Relaxed structures: F-43m ZnS(110) on Pa-3 RuTe2(110)

3 cells of ZnS(110) on 1 of RuTe2(110), with [1-1-2] along [001]; the film is strained by −2.4% and −2.4% in the plane and +2.0% along its normal. The learned potential PET-MAD placed the film on the substrate, for up to three pairs of terminations. DFT then relaxed up to 6 Å on each side of the interface, with the rest of the substrate held and the rest of the film rigid, and the same atoms of each slab alone.

The interface (20 Ru, 30 S, 40 Te and 30 Zn atoms), relaxed in r2SCAN+rVV10:
120
Lattice="6.4169 0 0 0 9.0749 0 0 0 56" pbc="T T F"
Te 2.891 9.025 7.237
Te 5.699 1.114 8.291
Te 0.91 3.412 8.335
Ru 3.205 2.182 8.508
Ru 3.142 6.891 8.564
Te 4.08 4.56 9.376
Te 0.74 6.814 9.409
Ru 0.025 4.544 10.623
Ru 6.405 9.067 10.619
Te 2.368 1.148 10.66
Te 4.03 7.927 10.675
Te 5.598 2.277 11.718
Te 2.407 4.547 11.743
Ru 3.208 2.269 12.888
Te 5.603 5.655 12.888
Ru 3.208 6.806 12.888
Te 0.814 7.957 12.888
Te 4.022 0 14.006
Te 0.814 2.269 14.039
Ru 0 0 15.157
Te 4.022 3.386 15.157
Ru 0 4.537 15.157
Te 2.395 5.688 15.157
Te 2.395 0 16.308
Te 5.603 6.806 16.274
Te 5.603 1.118 17.425
Ru 3.208 2.269 17.425
Te 0.814 3.42 17.425
Ru 3.208 6.806 17.425
Te 4.022 4.537 18.543
Te 0.814 6.806 18.576
Ru 0 0 19.694
Te 2.395 1.151 19.694
Ru 0 4.537 19.694
Te 4.022 7.924 19.694
Te 5.603 2.269 20.812
Te 2.395 4.537 20.845
Ru 3.208 2.269 21.963
Te 5.603 5.655 21.963
Ru 3.208 6.806 21.963
Te 0.814 7.957 21.963
Te 4.022 0 23.08
Te 0.814 2.269 23.114
Te 4.028 3.393 24.238
Ru 0.007 4.54 24.217
Te 2.4 5.69 24.237
Ru 6.409 9.073 24.23
Te 5.603 6.799 25.352
Te 2.385 9.072 25.376
Te 5.589 1.097 26.488
Ru 3.187 2.274 26.514
Te 0.799 3.426 26.474
Ru 3.195 6.784 26.522
Te 3.962 4.539 27.684
Te 0.794 6.802 27.679
Ru 6.25 4.548 28.641
Te 2.373 1.101 28.714
Ru 6.379 9.065 28.698
Te 4.022 7.916 28.816
Te 6.024 2.31 29.817
S 2.328 4.929 30.91
Zn 0.135 5.648 31.024
S 0.229 8.011 31.01
Zn 2.074 2.694 31.164
Zn 4.515 8.581 31.505
S 4.274 1.829 31.566
S 5.472 4.96 33.038
Zn 3.208 5.505 32.971
Zn 1.132 8.677 33.053
S 1.205 1.888 33.183
S 3.262 7.821 33.201
Zn 5.484 2.691 33.334
S 2.252 4.904 35.034
Zn 0.056 5.628 35.036
S 0.123 7.931 35.032
S 4.376 1.843 35.141
Zn 2.224 2.621 35.111
Zn 4.355 8.612 35.084
S 1.176 1.866 37.011
Zn 5.417 2.596 37.012
S 5.454 4.891 37.011
Zn 3.278 5.621 37.012
S 3.315 7.916 37.011
Zn 1.139 8.646 37.012
S 4.384 1.866 38.949
Zn 2.209 2.596 38.949
S 2.245 4.891 38.949
Zn 0.07 5.621 38.949
S 0.106 7.916 38.949
Zn 4.348 8.646 38.949
S 1.176 1.866 40.886
Zn 5.417 2.596 40.887
S 5.454 4.891 40.886
Zn 3.278 5.621 40.887
S 3.315 7.916 40.886
Zn 1.139 8.646 40.887
S 4.384 1.866 42.824
Zn 2.209 2.596 42.824
S 2.245 4.891 42.824
Zn 0.07 5.621 42.824
S 0.106 7.916 42.824
Zn 4.348 8.646 42.824
Zn 5.43 2.602 44.728
Zn 3.291 5.627 44.728
Zn 1.152 8.652 44.728
S 1.195 1.876 44.783
S 5.473 4.901 44.783
S 3.334 7.926 44.783
S 4.383 1.861 46.659
S 2.244 4.886 46.659
S 0.105 7.911 46.659
Zn 2.199 2.585 46.786
Zn 0.06 5.61 46.786
Zn 4.338 8.635 46.786
Zn 5.729 2.816 48.195
Zn 3.59 5.841 48.195
Zn 1.451 8.866 48.195
S 1.267 1.929 48.784
S 5.545 4.954 48.784
S 3.406 7.979 48.784

The strained slab of F-43m ZnS(110) alone (30 S and 30 Zn atoms), relaxed in r2SCAN+rVV10:
60
Lattice="6.4169 0 0 0 9.0749 0 0 0 32" pbc="T T F"
S 4.465 1.928 7.132
S 2.325 4.954 7.132
S 0.188 7.979 7.131
Zn 2.509 2.816 7.721
Zn 0.369 5.84 7.72
Zn 4.648 8.864 7.72
Zn 5.396 2.587 9.131
Zn 3.257 5.612 9.131
Zn 1.118 8.638 9.131
S 1.164 1.864 9.259
S 5.442 4.887 9.26
S 3.301 7.913 9.26
S 4.392 1.879 11.137
S 2.253 4.904 11.136
S 0.115 7.929 11.137
Zn 2.211 2.605 11.189
Zn 0.072 5.63 11.19
Zn 4.35 8.655 11.189
S 1.163 1.867 13.095
Zn 5.404 2.597 13.096
S 5.441 4.891 13.095
Zn 3.265 5.622 13.096
S 3.302 7.916 13.095
Zn 1.126 8.647 13.096
S 4.371 1.867 15.033
Zn 2.196 2.597 15.034
S 2.232 4.891 15.033
Zn 0.057 5.622 15.034
S 0.093 7.916 15.033
Zn 4.335 8.647 15.034
S 1.163 1.867 16.97
Zn 5.404 2.597 16.971
S 5.441 4.891 16.97
Zn 3.265 5.622 16.971
S 3.302 7.916 16.97
Zn 1.126 8.647 16.971
S 4.371 1.867 18.908
Zn 2.196 2.597 18.909
S 2.232 4.891 18.908
Zn 0.057 5.622 18.909
S 0.093 7.916 18.908
Zn 4.335 8.647 18.909
Zn 5.417 2.603 20.813
Zn 3.278 5.628 20.813
Zn 1.139 8.653 20.813
S 1.182 1.877 20.868
S 5.46 4.902 20.868
S 3.321 7.927 20.868
S 4.37 1.861 22.744
S 2.231 4.886 22.744
S 0.092 7.911 22.744
Zn 2.186 2.585 22.87
Zn 0.047 5.61 22.87
Zn 4.325 8.635 22.87
Zn 5.716 2.817 24.279
Zn 3.577 5.842 24.279
Zn 1.438 8.867 24.279
S 1.254 1.93 24.869
S 5.532 4.955 24.869
S 3.393 7.98 24.869
